Relaxed point defects in CuPSe2 (C2/c)

Each is one defect in a periodic cell, named by the atoms that it adds and removes. Nearby atoms may have rearranged, and its site needn't be the most stable one. Unless it was free, the lattice is the bulk crystal's, which may come from another functional.

One Se vacancy (Cu12P12Se23, charge +2), loosely relaxed in r2SCAN+rVV10:
47
Lattice="6.3863 -3.6513 6.0189 1.4504 -7.3025 -6.0119 9.287 3.6513 -6.0049" pbc="T T T"
Se 11.745 -2.835 -9.09
Se 8.336 -4.426 -8.924
P 12.566 -4.632 -7.83
P 6.741 -4.567 -7.248
Se 7.773 -6.225 -6.137
Se 11.049 -4.451 -6.059
Se 7.707 1.01 -6.093
Se 7.461 -2.757 -5.955
Se 15.407 -6.427 -5.928
Se 11.057 -0.971 -5.867
P 3.938 -6.41 -4.869
Cu 3.837 -2.776 -4.796
P 11.897 -2.717 -4.763
Cu 6.054 -6.8 -4.7
Cu 11.751 -6.333 -4.667
Cu 11.692 0.956 -4.626
Cu 6.18 1.001 -4.271
P 13.888 -6.288 -4.159
P 5.986 -2.899 -4.202
Cu 13.991 -2.761 -4.088
Se 6.999 -8.271 -3.112
Se 14.974 -4.648 -3.068
Se 10.295 -2.795 -3.086
Se 6.661 -1.108 -3.135
Se 10.111 -6.249 -2.887
Se 2.334 -2.645 -2.927
Se 10.092 0.977 -2.844
Cu 11.013 -8.193 -1.774
Cu 3.167 -4.558 -1.77
P 11.167 -4.592 -1.843
P 3.193 -0.937 -1.772
Cu 11.013 -0.93 -1.7
Cu 13.309 -4.496 -1.366
Cu 5.405 -8.195 -1.305
P 5.296 -4.585 -1.245
Cu 5.298 -0.869 -1.165
P 13.138 -0.925 -1.155
Se 6.087 -6.277 -0.093
Se 9.659 -4.468 -0.059
Se 1.598 -0.877 -0.075
Se 9.432 -8.34 0.043
Se 6.004 -2.849 0.06
Se 9.553 -0.987 0.179
P 10.426 -2.722 1.283
P 4.54 -2.676 1.895
Se 8.803 -2.813 2.931
Se 5.419 -4.45 3.134

One Se vacancy (Cu12P12Se23, charge -2), relaxed in r2SCAN+rVV10:
47
Lattice="6.3863 -3.6513 6.0189 1.4504 -7.3025 -6.0119 9.287 3.6513 -6.0049" pbc="T T T"
Se 8.373 -4.54 -9.064
Se 11.68 -2.82 -9.105
P 12.533 -4.602 -7.835
P 6.814 -4.421 -7.291
Se 7.594 -6.218 -6.171
Se 11.024 -4.49 -6.055
Se 7.667 0.937 -6.104
Se 15.356 -6.437 -6.045
Se 7.528 -2.785 -6.04
Se 10.772 -0.999 -5.836
P 11.826 -2.683 -4.799
Cu 11.752 -6.407 -4.688
P 4.08 -6.242 -4.742
Cu 11.666 0.883 -4.653
Cu 3.994 -2.887 -4.475
Cu 13.996 -2.651 -4.446
Cu 6.2 -5.721 -4.253
P 13.9 -6.369 -4.224
Cu 6.201 0.522 -4.098
P 5.863 -3.575 -3.383
Se 14.887 -4.593 -3.274
Se 6.914 -8.165 -3.206
Se 10.257 -2.863 -3.075
Se 7.084 -1.54 -2.975
Se 10.104 -6.276 -2.898
Se 2.091 -2.577 -2.889
Se 10.07 0.967 -2.83
P 3.231 -0.951 -1.866
Cu 11.059 -8.183 -1.773
P 11.201 -4.638 -1.842
Cu 11.029 -0.984 -1.751
Cu 2.937 -4.547 -1.722
Cu 5.395 -0.748 -1.486
Cu 5.379 -8.087 -1.351
Cu 13.334 -4.596 -1.405
P 5.104 -4.283 -1.415
P 13.14 -1.002 -1.228
Se 6.176 -6.046 -0.365
Se 5.913 -2.671 0.032
Se 1.84 -0.799 0.02
Se 9.492 -8.286 0.091
Se 9.769 -4.614 0.053
Se 9.591 -1.097 0.165
P 10.493 -2.807 1.326
P 4.504 -2.633 1.853
Se 8.798 -2.795 2.923
Se 5.428 -4.472 3.069

One Se vacancy (Cu12P12Se23, charge +1, atomic moments summing to 0.7 μB), loosely relaxed in r2SCAN+rVV10:
47
Lattice="6.3863 -3.6513 6.0189 1.4504 -7.3025 -6.0119 9.287 3.6513 -6.0049" pbc="T T T"
Se 11.736 -2.825 -9.081
Se 8.339 -4.429 -8.912
P 12.577 -4.624 -7.829
P 6.742 -4.559 -7.228
Se 7.777 -6.222 -6.123
Se 11.045 -4.457 -6.061
Se 7.714 1.012 -6.077
Se 15.408 -6.44 -5.927
Se 7.481 -2.767 -5.921
Se 11.001 -0.993 -5.88
P 3.933 -6.406 -4.86
Cu 3.835 -2.765 -4.777
P 11.884 -2.712 -4.765
Cu 6.046 -6.8 -4.699
Cu 11.741 -6.362 -4.688
Cu 11.694 0.927 -4.64
Cu 6.17 0.991 -4.256
P 13.87 -6.308 -4.169
P 5.974 -2.852 -4.173
Cu 13.994 -2.755 -4.157
Se 7.005 -8.281 -3.125
Se 14.936 -4.648 -3.086
Se 10.277 -2.806 -3.08
Se 6.76 -1.088 -3.101
Se 10.128 -6.261 -2.88
Se 2.296 -2.636 -2.923
Se 10.096 0.988 -2.842
P 11.166 -4.592 -1.831
Cu 3.176 -4.545 -1.762
P 3.202 -0.946 -1.777
Cu 11.013 -8.201 -1.738
Cu 11.017 -0.93 -1.703
Cu 5.418 -8.194 -1.307
P 5.317 -4.554 -1.28
Cu 13.307 -4.505 -1.342
Cu 5.307 -0.863 -1.172
P 13.135 -0.939 -1.162
Se 6.14 -6.261 -0.13
Se 9.64 -4.461 -0.063
Se 1.614 -0.879 -0.066
Se 9.408 -8.339 0.063
Se 6.035 -2.844 0.054
Se 9.499 -0.999 0.149
P 10.422 -2.704 1.269
P 4.54 -2.683 1.872
Se 8.809 -2.811 2.938
Se 5.414 -4.462 3.116

One Se vacancy (Cu12P12Se23, charge -1, atomic moments summing to 0.7 μB), loosely relaxed in r2SCAN+rVV10:
47
Lattice="6.3863 -3.6513 6.0189 1.4504 -7.3025 -6.0119 9.287 3.6513 -6.0049" pbc="T T T"
Se 8.375 -4.531 -9.059
Se 11.666 -2.81 -9.101
P 12.527 -4.598 -7.827
P 6.798 -4.44 -7.309
Se 7.631 -6.192 -6.149
Se 11.015 -4.48 -6.057
Se 7.446 -2.783 -6.052
Se 7.703 0.938 -6.127
Se 15.365 -6.426 -6.046
Se 10.739 -0.991 -5.828
P 11.82 -2.668 -4.81
Cu 11.745 -6.397 -4.699
P 4.059 -6.267 -4.731
Cu 11.666 0.885 -4.654
Cu 4.069 -2.856 -4.529
Cu 13.995 -2.652 -4.447
Cu 6.194 -5.834 -4.252
P 13.9 -6.361 -4.236
Cu 6.209 0.6 -4.17
P 5.865 -3.682 -3.35
Se 14.886 -4.59 -3.278
Se 6.939 -8.185 -3.181
Se 10.256 -2.848 -3.08
Se 6.884 -1.573 -3.019
Se 10.1 -6.26 -2.909
Se 2.239 -2.568 -2.898
Se 10.077 0.973 -2.828
P 11.197 -4.62 -1.857
Cu 11.045 -8.181 -1.825
Cu 11.044 -0.98 -1.758
P 3.25 -0.895 -1.815
Cu 2.929 -4.568 -1.685
Cu 13.333 -4.582 -1.424
Cu 5.408 -0.744 -1.376
Cu 5.373 -8.091 -1.35
P 5.087 -4.322 -1.342
P 13.157 -0.994 -1.228
Se 6.201 -6.062 -0.363
Se 9.751 -4.601 0.029
Se 1.805 -0.795 0.022
Se 9.549 -8.27 0.089
Se 5.931 -2.694 0.067
Se 9.602 -1.089 0.154
P 10.477 -2.801 1.31
P 4.505 -2.634 1.868
Se 8.793 -2.796 2.914
Se 5.43 -4.476 3.065

One Cu vacancy (Cu11P12Se24, charge -1), loosely relaxed in r2SCAN+rVV10:
47
Lattice="6.3863 -3.6513 6.0189 1.4504 -7.3025 -6.0119 9.287 3.6513 -6.0049" pbc="T T T"
Se 11.764 -2.827 -9.106
Se 8.334 -4.478 -8.897
P 12.567 -4.592 -7.836
P 6.639 -4.601 -7.247
Se 11.011 -4.521 -6.072
Se 7.643 1.001 -6.118
Se 7.247 -6.28 -5.988
Se 15.4 -6.46 -5.946
Se 3.227 -4.696 -5.853
Se 7.485 -2.83 -5.939
Se 10.876 -1.034 -5.897
P 11.841 -2.732 -4.807
P 4.231 -6.38 -4.73
Cu 11.74 -6.408 -4.71
Cu 3.904 -2.716 -4.677
Cu 11.756 0.866 -4.739
Cu 13.96 -2.746 -4.295
P 13.872 -6.382 -4.173
Cu 6.124 0.948 -4.217
P 6.023 -2.66 -4.104
Se 6.962 -8.298 -3.149
Se 14.835 -4.667 -3.116
Se 10.28 -2.816 -3.083
Se 7.075 -0.954 -3.098
Se 10.057 -6.273 -2.937
Se 6.829 -4.453 -2.9
Se 2.244 -2.682 -2.907
Se 10.135 1.018 -2.91
Cu 10.926 -8.231 -1.861
P 3.297 -1.006 -1.879
P 11.11 -4.631 -1.848
Cu 11.022 -0.891 -1.76
Cu 3.169 -4.576 -1.731
Cu 5.401 -8.207 -1.308
Cu 13.229 -4.573 -1.289
Cu 5.432 -0.901 -1.344
P 5.291 -4.554 -1.219
P 13.137 -0.939 -1.229
Se 6.232 -6.28 -0.129
Se 9.602 -4.498 -0.057
Se 1.871 -0.824 -0.037
Se 6.112 -2.796 0.079
Se 9.469 -1.013 0.097
P 10.404 -2.709 1.222
P 4.585 -2.686 1.854
Se 8.792 -2.861 2.892
Se 5.429 -4.54 3.085

One P vacancy (Cu12P11Se24, charge -3), loosely relaxed in r2SCAN+rVV10:
47
Lattice="6.3863 -3.6513 6.0189 1.4504 -7.3025 -6.0119 9.287 3.6513 -6.0049" pbc="T T T"
Se 8.277 -4.506 -8.978
Se 11.912 -2.803 -9.029
P 12.641 -4.716 -7.909
P 6.756 -4.571 -7.216
Se 7.766 -6.235 -6.12
Se 11.163 -4.442 -6.07
Se 7.577 0.973 -6.14
Se 7.558 -2.751 -6.043
Se 11.231 -1.01 -5.951
Se 15.366 -6.515 -5.941
P 4.045 -6.412 -4.822
Cu 3.822 -2.677 -4.815
Cu 11.735 -6.375 -4.709
P 11.955 -2.695 -4.707
Cu 11.679 0.936 -4.595
Cu 6.164 -6.35 -4.328
Cu 6.04 0.889 -4.264
P 13.852 -6.321 -4.158
P 5.958 -2.742 -4.244
Cu 14.068 -2.713 -4.154
Se 7.033 -8.223 -3.067
Se 14.893 -4.689 -3.06
Se 10.14 -2.829 -3.134
Se 6.938 -1.028 -3.133
Se 10.101 -6.324 -2.906
Se 6.394 -4.423 -2.91
Se 9.954 0.989 -2.909
Se 2.578 -2.782 -2.747
P 11.005 -4.574 -1.86
P 3.322 -0.95 -1.808
Cu 10.97 -0.935 -1.813
Cu 11.009 -8.226 -1.691
Cu 13.137 -4.556 -1.367
Cu 5.44 -8.312 -1.278
Cu 4.198 -4.633 -1.316
P 13.092 -0.952 -1.252
Cu 5.426 -0.839 -1.215
Se 5.771 -6.261 -0.255
Se 9.437 -4.449 -0.095
Se 1.723 -0.868 -0.085
Se 5.704 -2.887 -0.039
Se 9.421 -8.344 0.136
Se 9.466 -0.977 0.094
P 10.307 -2.715 1.227
P 4.557 -2.565 1.823
Se 8.735 -2.791 2.908
Se 5.408 -4.417 3.103

One P vacancy (Cu12P11Se24, charge -2, atomic moments summing to 0.8 μB), loosely relaxed in r2SCAN+rVV10:
47
Lattice="6.3863 -3.6513 6.0189 1.4504 -7.3025 -6.0119 9.287 3.6513 -6.0049" pbc="T T T"
Se 11.745 -2.909 -9.145
Se 8.289 -4.482 -8.96
P 12.552 -4.733 -7.962
P 6.747 -4.576 -7.212
Se 7.769 -6.191 -6.06
Se 11.108 -4.475 -6.091
Se 7.599 1.018 -6.133
Se 15.344 -6.476 -5.956
Se 7.542 -2.749 -6.009
Se 11.311 -1.035 -5.997
P 4.004 -6.415 -4.819
Cu 3.849 -2.705 -4.81
Cu 11.728 -6.378 -4.703
P 11.94 -2.755 -4.724
Cu 11.689 0.904 -4.63
Cu 6.117 -6.372 -4.298
Cu 6.074 0.906 -4.266
P 13.848 -6.314 -4.165
P 5.972 -2.731 -4.227
Cu 14.038 -2.734 -4.101
Se 14.924 -4.684 -3.064
Se 10.098 -2.855 -3.142
Se 6.958 -1.021 -3.123
Se 7.032 -8.229 -3.033
Se 10.104 -6.322 -2.899
Se 6.448 -4.45 -2.89
Se 9.938 0.919 -2.948
Se 2.727 -2.833 -2.679
P 11.032 -4.57 -1.869
Cu 10.946 -0.968 -1.815
P 3.392 -0.913 -1.761
Cu 11.006 -8.253 -1.72
Cu 13.168 -4.523 -1.36
Cu 5.358 -8.288 -1.329
Cu 4.28 -4.351 -1.347
P 13.064 -0.939 -1.253
Cu 5.488 -0.791 -1.181
Se 5.5 -6.196 -0.308
Se 9.469 -4.475 -0.091
Se 1.743 -0.876 -0.107
Se 5.795 -2.838 0.026
Se 9.424 -8.34 0.109
Se 9.473 -1 0.109
P 10.35 -2.737 1.212
P 4.56 -2.57 1.856
Se 8.773 -2.879 2.909
Se 5.408 -4.416 3.121

One interstitial Se atom (Cu12P12Se25, charge -2), loosely relaxed in r2SCAN+rVV10:
49
Lattice="6.3863 -3.6513 6.0189 1.4504 -7.3025 -6.0119 9.287 3.6513 -6.0049" pbc="T T T"
Se 11.74 -2.825 -9.091
Se 8.22 -4.499 -8.94
P 12.63 -4.564 -7.79
P 6.605 -4.607 -7.233
Se 7.611 -6.327 -6.18
Se 11.115 -4.393 -6.051
Se 7.705 1.027 -6.115
Se 15.352 -6.45 -5.942
Se 7.676 -2.845 -5.934
Se 11.484 -0.946 -5.896
P 3.985 -6.379 -4.823
Cu 11.719 -6.377 -4.724
Cu 3.736 -2.753 -4.695
P 12.05 -2.722 -4.704
Se 8.948 -0.961 -4.587
Cu 11.77 1.05 -4.581
Cu 6.068 0.967 -4.355
Cu 6.115 -6.363 -4.294
P 13.839 -6.327 -4.157
P 5.868 -2.755 -4.193
Cu 14.169 -2.74 -4.206
Se 7.093 -8.23 -3.078
Se 14.927 -4.709 -3.062
Se 10.201 -2.799 -3.094
Se 6.946 -4.437 -2.981
Se 6.604 -1.009 -3.049
Se 10.141 -6.29 -2.893
Se 2.119 -2.688 -2.87
Se 10.07 1.058 -2.877
Cu 3.338 -4.555 -1.977
Cu 10.89 -8.294 -1.784
P 11.206 -4.628 -1.814
P 3.145 -1.003 -1.812
Cu 10.951 -0.893 -1.75
Cu 5.465 -8.141 -1.267
P 5.389 -4.582 -1.27
Cu 13.298 -4.61 -1.255
P 13.046 -0.898 -1.229
Cu 5.188 -0.975 -1.147
Se 6.342 -6.249 -0.096
Se 9.596 -4.49 -0.092
Se 1.605 -0.845 -0.016
Se 9.385 -8.344 0.098
Se 6.1 -2.798 0.094
Se 9.385 -0.979 0.087
P 10.345 -2.689 1.176
P 4.601 -2.6 1.889
Se 8.748 -2.886 2.87
Se 5.386 -4.411 3.133

One interstitial Se atom (Cu12P12Se25, charge -1, atomic moments summing to 0.6 μB), loosely relaxed in r2SCAN+rVV10:
49
Lattice="6.3863 -3.6513 6.0189 1.4504 -7.3025 -6.0119 9.287 3.6513 -6.0049" pbc="T T T"
Se 11.732 -2.822 -9.087
Se 8.237 -4.498 -8.936
P 12.636 -4.537 -7.766
P 6.6 -4.652 -7.258
Se 7.631 -6.331 -6.174
Se 7.695 1.066 -6.143
Se 11.076 -4.416 -6.047
Se 7.592 -2.907 -5.985
Se 15.371 -6.448 -5.929
Se 11.284 -0.947 -5.867
P 3.993 -6.371 -4.816
Cu 11.725 -6.384 -4.716
Cu 3.798 -2.773 -4.719
P 11.963 -2.741 -4.69
Cu 11.768 1.053 -4.605
Se 8.947 -0.924 -4.55
Cu 6.074 0.977 -4.364
Cu 6.121 -6.368 -4.291
P 13.845 -6.327 -4.161
P 5.928 -2.784 -4.246
Cu 14.083 -2.72 -4.222
Se 7.072 -8.239 -3.073
Se 14.908 -4.679 -3.082
Se 6.7 -1.006 -3.115
Se 6.929 -4.456 -2.955
Se 10.252 -2.839 -3.037
Se 10.141 -6.302 -2.891
Se 2.194 -2.692 -2.888
Se 10.092 1.104 -2.864
Cu 3.301 -4.576 -1.899
Cu 10.88 -8.302 -1.78
P 11.219 -4.661 -1.802
P 3.191 -0.992 -1.833
Cu 10.945 -0.858 -1.74
Cu 13.315 -4.578 -1.264
Cu 5.47 -8.138 -1.241
P 5.363 -4.581 -1.227
Cu 5.248 -0.964 -1.18
P 13.047 -0.865 -1.239
Se 6.324 -6.239 -0.066
Se 9.615 -4.498 -0.09
Se 1.644 -0.835 -0.038
Se 9.381 -8.347 0.099
Se 6.12 -2.794 0.089
Se 9.386 -0.977 0.089
P 10.346 -2.684 1.177
P 4.598 -2.608 1.878
Se 8.749 -2.892 2.867
Se 5.387 -4.41 3.124

One interstitial Cu atom (Cu13P12Se24, charge +1), relaxed in r2SCAN+rVV10:
49
Lattice="6.3863 -3.6513 6.0189 1.4504 -7.3025 -6.0119 9.287 3.6513 -6.0049" pbc="T T T"
Se 11.683 -2.795 -9.083
Se 8.278 -4.436 -8.907
P 12.563 -4.549 -7.832
P 6.679 -4.574 -7.215
Se 7.626 -6.27 -6.103
Se 11.044 -4.44 -6.054
Se 15.376 -6.451 -5.922
Se 7.536 -2.813 -5.932
Se 10.897 -0.975 -5.904
Cu 9.496 1.236 -5.212
Cu 11.705 -6.376 -4.713
P 4.037 -6.264 -4.72
Cu 3.889 -2.694 -4.687
P 11.839 -2.673 -4.739
Cu 11.841 0.891 -4.667
Cu 6.15 -6.315 -4.208
P 13.818 -6.307 -4.16
Cu 13.957 -2.661 -4.231
P 6.012 -2.649 -4.159
Cu 6.037 0.944 -4.141
Se 7.056 -8.258 -3.075
Se 14.843 -4.619 -3.114
Se 10.217 -2.82 -3.085
Se 7.047 -0.972 -3.103
Se 10.073 -6.279 -2.918
Se 6.882 -4.411 -2.881
Se 2.237 -2.622 -2.903
Se 10.038 1.024 -2.835
P 3.302 -0.961 -1.889
P 11.08 -4.616 -1.834
Cu 3.15 -4.532 -1.751
Cu 10.984 -0.938 -1.768
Cu 10.952 -8.194 -1.738
Cu 5.401 -8.196 -1.303
Cu 13.214 -4.64 -1.347
Cu 5.41 -0.886 -1.311
P 13.092 -0.837 -1.261
P 5.265 -4.554 -1.214
Se 6.186 -6.263 -0.1
Se 9.557 -4.466 -0.053
Se 13.793 -2.664 -0.107
Se 1.832 -0.772 -0.018
Se 9.453 -8.27 0.146
Se 6.114 -2.786 0.066
Se 9.451 -0.989 0.094
P 10.343 -2.685 1.25
P 4.649 -2.659 1.876
Se 8.759 -2.807 2.942
Se 5.48 -4.449 3.138

One interstitial P atom (Cu12P13Se24, charge +3), loosely relaxed in r2SCAN+rVV10:
49
Lattice="6.3863 -3.6513 6.0189 1.4504 -7.3025 -6.0119 9.287 3.6513 -6.0049" pbc="T T T"
Se 8.289 -4.365 -8.956
Se 11.813 -2.787 -9.013
P 12.543 -4.628 -7.787
P 6.748 -4.617 -7.26
Se 7.792 -6.331 -6.251
Se 10.979 -4.517 -6.089
Se 7.57 -2.81 -6.041
Se 7.689 0.903 -5.978
Se 10.665 -1.064 -5.905
Se 15.501 -6.528 -5.816
P 4.045 -6.387 -4.808
Cu 11.683 -6.397 -4.757
P 11.706 -2.721 -4.783
Cu 3.905 -2.76 -4.733
Cu 11.718 0.838 -4.612
Cu 13.951 -2.388 -4.499
Cu 6.202 -6.456 -4.447
P 6.056 -2.699 -4.282
P 13.8 -6.26 -4.234
Cu 6.135 0.946 -4.186
Se 7.232 -8.309 -3.363
Se 14.671 -4.427 -3.263
Se 7.017 -4.558 -3.213
Se 6.993 -1.043 -3.12
Se 10.275 -2.796 -2.997
Se 10.194 -6.309 -2.872
Se 2.392 -2.717 -2.855
Se 10.045 0.983 -2.818
P 11.138 -4.613 -1.768
P 3.3 -0.993 -1.775
Cu 11 -8.256 -1.715
Cu 3.314 -4.581 -1.557
Cu 11.063 -0.885 -1.615
P 5.575 -4.676 -1.475
Cu 5.503 -8.385 -1.377
Cu 13.278 -4.542 -1.329
Cu 5.429 -0.972 -1.324
P 13.181 -1.032 -1.021
Se 6.339 -6.417 -0.286
Se 6.14 -2.937 -0.087
Se 9.597 -4.509 -0.026
Se 1.745 -0.894 -0.01
Se 9.47 -8.347 0.131
Se 9.435 -1.071 0.157
P 4.144 -3.99 0.534
P 10.401 -2.744 1.289
P 4.198 -2.502 2.813
Se 8.817 -2.88 2.979
Se 5.474 -4.384 3.324

One interstitial P atom (Cu12P13Se24, charge +1), loosely relaxed in r2SCAN+rVV10:
49
Lattice="6.3863 -3.6513 6.0189 1.4504 -7.3025 -6.0119 9.287 3.6513 -6.0049" pbc="T T T"
Se 11.812 -2.82 -9.057
Se 8.152 -4.411 -8.965
P 12.591 -4.654 -7.841
P 6.741 -4.643 -7.139
Se 7.738 -6.318 -6.071
Se 10.982 -4.447 -6.107
Se 7.631 -2.806 -5.977
Se 15.827 -6.779 -5.894
Se 10.955 -0.999 -5.912
P 14.285 -5.253 -4.99
P 4.081 -6.345 -4.769
P 11.864 -2.713 -4.809
Cu 11.211 -6.415 -4.689
Cu 3.962 -2.721 -4.745
Cu 11.762 0.914 -4.713
Cu 14.01 -2.7 -4.351
Cu 6.182 0.947 -4.35
Cu 6.188 -6.327 -4.235
P 6.08 -2.609 -4.242
P 13.112 -6.351 -3.516
Se 7.086 -0.937 -3.154
Se 7.002 -8.275 -3.079
Se 15.311 -4.428 -3.136
Se 10.313 -2.762 -3.064
Se 6.914 -4.385 -2.958
Se 2.408 -2.61 -2.899
Se 10.11 1.024 -2.944
Se 9.825 -6.296 -2.738
Cu 13.276 -4.774 -1.768
P 11.003 -4.626 -1.842
P 3.369 -0.905 -1.825
Cu 3.234 -4.55 -1.733
Cu 11.069 -0.823 -1.739
Cu 10.989 -8.173 -1.649
Cu 5.491 -0.883 -1.333
P 13.194 -0.898 -1.259
Cu 5.448 -8.21 -1.246
P 5.354 -4.526 -1.246
Se 13.889 -2.837 -0.33
Se 6.368 -6.198 -0.173
Se 1.839 -0.826 -0.067
Se 9.593 -4.446 -0.025
Se 9.465 -1.036 0.04
Se 6.153 -2.759 0.058
Se 9.441 -8.31 0.193
P 10.417 -2.673 1.248
P 4.594 -2.653 1.81
Se 5.441 -4.468 2.992
Se 8.839 -2.779 2.959

One interstitial P atom (Cu12P13Se24, charge +2, atomic moments summing to 0.8 μB), relaxed in r2SCAN+rVV10:
49
Lattice="6.3863 -3.6513 6.0189 1.4504 -7.3025 -6.0119 9.287 3.6513 -6.0049" pbc="T T T"
Se 8.3 -4.362 -8.954
Se 11.804 -2.797 -9.022
P 12.548 -4.623 -7.78
P 6.746 -4.613 -7.266
Se 7.783 -6.331 -6.26
Se 10.976 -4.523 -6.082
Se 7.585 -2.815 -6.043
Se 7.703 0.901 -5.971
Se 10.647 -1.068 -5.901
Se 15.485 -6.528 -5.822
P 4.057 -6.374 -4.797
Cu 11.674 -6.428 -4.756
P 11.703 -2.718 -4.788
Cu 3.936 -2.772 -4.716
Cu 11.715 0.843 -4.624
Cu 13.948 -2.388 -4.499
Cu 6.206 -6.423 -4.435
P 6.084 -2.696 -4.268
P 13.786 -6.268 -4.232
Cu 6.128 0.934 -4.179
Se 7.234 -8.292 -3.361
Se 14.661 -4.436 -3.265
Se 7.076 -4.536 -3.198
Se 7.045 -1.042 -3.117
Se 10.272 -2.811 -2.998
Se 10.164 -6.311 -2.882
Se 2.369 -2.713 -2.86
Se 10.061 0.979 -2.81
P 11.138 -4.632 -1.773
P 3.302 -0.994 -1.795
Cu 10.998 -8.248 -1.709
Cu 3.299 -4.568 -1.555
Cu 11.057 -0.902 -1.607
P 5.568 -4.682 -1.501
Cu 5.502 -8.373 -1.371
Cu 5.428 -0.969 -1.351
Cu 13.266 -4.54 -1.316
P 13.172 -1.045 -1.014
Se 6.348 -6.402 -0.279
Se 6.132 -2.938 -0.095
Se 9.601 -4.518 -0.022
Se 1.759 -0.881 -0.012
Se 9.459 -8.344 0.142
Se 9.397 -1.087 0.147
P 4.155 -3.979 0.536
P 10.4 -2.741 1.285
P 4.202 -2.494 2.801
Se 8.808 -2.875 2.975
Se 5.461 -4.39 3.323

Se in place of one Cu atom (Cu11P12Se25, charge +1), relaxed in r2SCAN+rVV10:
48
Lattice="6.3863 -3.6513 6.0189 1.4504 -7.3025 -6.0119 9.287 3.6513 -6.0049" pbc="T T T"
Se 8.369 -4.423 -8.981
Se 11.529 -2.803 -8.929
P 12.489 -4.621 -7.756
P 6.967 -4.638 -7.168
Se 8.171 -6.321 -6.324
Se 7.718 1.072 -6.125
Se 15.376 -6.398 -5.975
Se 11 -4.502 -5.975
Se 7.677 -2.818 -5.893
Se 10.886 -1.081 -5.942
Se 5.721 -6.514 -4.923
P 3.462 -6.543 -4.836
P 11.879 -2.708 -4.757
Cu 11.572 0.883 -4.793
Cu 11.727 -6.416 -4.666
Cu 3.973 -2.851 -4.69
Cu 14.004 -2.66 -4.27
Cu 6.171 0.978 -4.305
P 13.846 -6.276 -4.169
P 6.108 -2.761 -4.143
Se 6.646 -8.106 -3.279
Se 6.965 -0.947 -3.155
Se 14.861 -4.593 -3.1
Se 10.309 -2.871 -3.036
Se 2.314 -2.66 -2.91
Se 10.111 0.995 -2.874
Se 10.288 -6.408 -2.729
Se 7.104 -4.273 -2.699
P 3.285 -0.983 -1.807
Cu 3.239 -4.556 -1.737
P 11.209 -4.63 -1.736
Cu 10.982 -0.932 -1.699
Cu 11.186 -8.335 -1.483
Cu 5.336 -8.136 -1.258
Cu 5.434 -0.911 -1.297
P 5.377 -4.576 -1.245
Cu 13.333 -4.554 -1.234
P 13.097 -0.9 -1.195
Se 1.471 -0.98 -0.228
Se 6.274 -6.268 -0.086
Se 9.669 -4.53 0.018
Se 9.336 -8.347 0.097
Se 6.088 -2.798 0.105
Se 9.437 -1.023 0.145
P 10.44 -2.688 1.248
P 4.405 -2.706 1.688
Se 8.901 -2.808 2.991
Se 5.357 -4.312 3.068

Se in place of one P atom (Cu12P11Se25, charge +1), relaxed in r2SCAN+rVV10:
48
Lattice="6.3863 -3.6513 6.0189 1.4504 -7.3025 -6.0119 9.287 3.6513 -6.0049" pbc="T T T"
Se 11.715 -2.885 -9.136
Se 8.315 -4.47 -8.964
P 12.56 -4.646 -7.839
P 6.748 -4.564 -7.251
Se 7.718 -6.268 -6.16
Se 11.029 -4.472 -6.071
Se 7.69 0.996 -6.106
Se 7.6 -2.783 -5.996
Se 15.388 -6.473 -5.944
Se 10.968 -0.98 -5.865
P 4.008 -6.373 -4.839
Cu 11.725 -6.389 -4.709
Cu 3.926 -2.757 -4.745
P 11.842 -2.726 -4.749
Cu 11.694 0.947 -4.64
Cu 6.137 -6.382 -4.337
Cu 6.136 0.898 -4.269
P 13.848 -6.328 -4.184
P 6.053 -2.704 -4.246
Cu 13.947 -2.739 -4.159
Se 7.024 -8.255 -3.098
Se 14.898 -4.675 -3.097
Se 6.981 -4.52 -3.105
Se 10.236 -2.818 -3.075
Se 6.994 -1.038 -3.089
Se 10.124 -6.292 -2.893
Se 2.303 -2.634 -2.948
Se 10.067 0.979 -2.858
Cu 2.988 -4.618 -1.823
P 11.114 -4.601 -1.825
P 3.276 -0.966 -1.814
Cu 11.007 -8.211 -1.714
Cu 10.994 -0.932 -1.703
Cu 5.398 -8.214 -1.268
Se 5.263 -4.548 -1.258
Cu 13.24 -4.543 -1.313
Cu 5.397 -0.906 -1.264
P 13.108 -0.964 -1.18
Se 9.577 -4.494 -0.063
Se 1.717 -0.853 -0.074
Se 6.147 -6.347 -0.017
Se 9.43 -8.32 0.108
Se 9.441 -1.023 0.135
Se 6.095 -2.682 0.229
P 10.406 -2.722 1.229
P 4.512 -2.642 1.917
Se 8.839 -2.829 2.948
Se 5.392 -4.45 3.121

Cu in place of one Se atom (Cu13P12Se23, charge +1), relaxed in r2SCAN+rVV10:
48
Lattice="6.3863 -3.6513 6.0189 1.4504 -7.3025 -6.0119 9.287 3.6513 -6.0049" pbc="T T T"
Se 11.722 -2.818 -9.06
Se 8.328 -4.462 -8.91
P 12.603 -4.611 -7.819
P 6.751 -4.503 -7.208
Se 11.055 -4.464 -6.06
Se 7.768 -6.159 -6.038
Se 7.565 -2.694 -5.971
Se 7.732 1.03 -6.049
Se 15.417 -6.462 -5.917
Se 10.924 -0.999 -5.88
P 3.943 -6.349 -4.799
P 11.846 -2.696 -4.764
Cu 11.736 -6.368 -4.686
Cu 3.896 -2.718 -4.734
Cu 11.734 0.912 -4.688
Cu 6.068 -6.748 -4.601
P 13.863 -6.334 -4.177
P 6.038 -2.689 -4.241
Cu 6.168 0.908 -4.215
Cu 13.957 -2.771 -4.149
Cu 6.348 -4.643 -3.208
Se 7.029 -8.315 -3.117
Se 14.923 -4.659 -3.097
Se 10.246 -2.803 -3.071
Se 6.973 -1.056 -3.034
Se 10.129 -6.25 -2.861
Se 2.347 -2.614 -2.873
Se 10.151 1.003 -2.859
P 11.142 -4.561 -1.811
P 3.302 -0.921 -1.765
Cu 11.016 -8.178 -1.687
Cu 3.183 -4.56 -1.712
Cu 11.024 -0.925 -1.696
Cu 13.297 -4.433 -1.363
Cu 5.445 -8.212 -1.284
P 5.313 -4.636 -1.209
P 13.135 -0.952 -1.156
Cu 5.422 -0.847 -1.143
Se 6.206 -6.32 -0.057
Se 9.598 -4.449 -0.059
Se 1.706 -0.842 -0.049
Se 9.415 -8.298 0.119
Se 6.109 -2.869 0.068
Se 9.48 -0.998 0.149
P 10.432 -2.697 1.259
P 4.571 -2.725 1.843
Se 8.852 -2.796 2.969
Se 5.435 -4.486 3.129
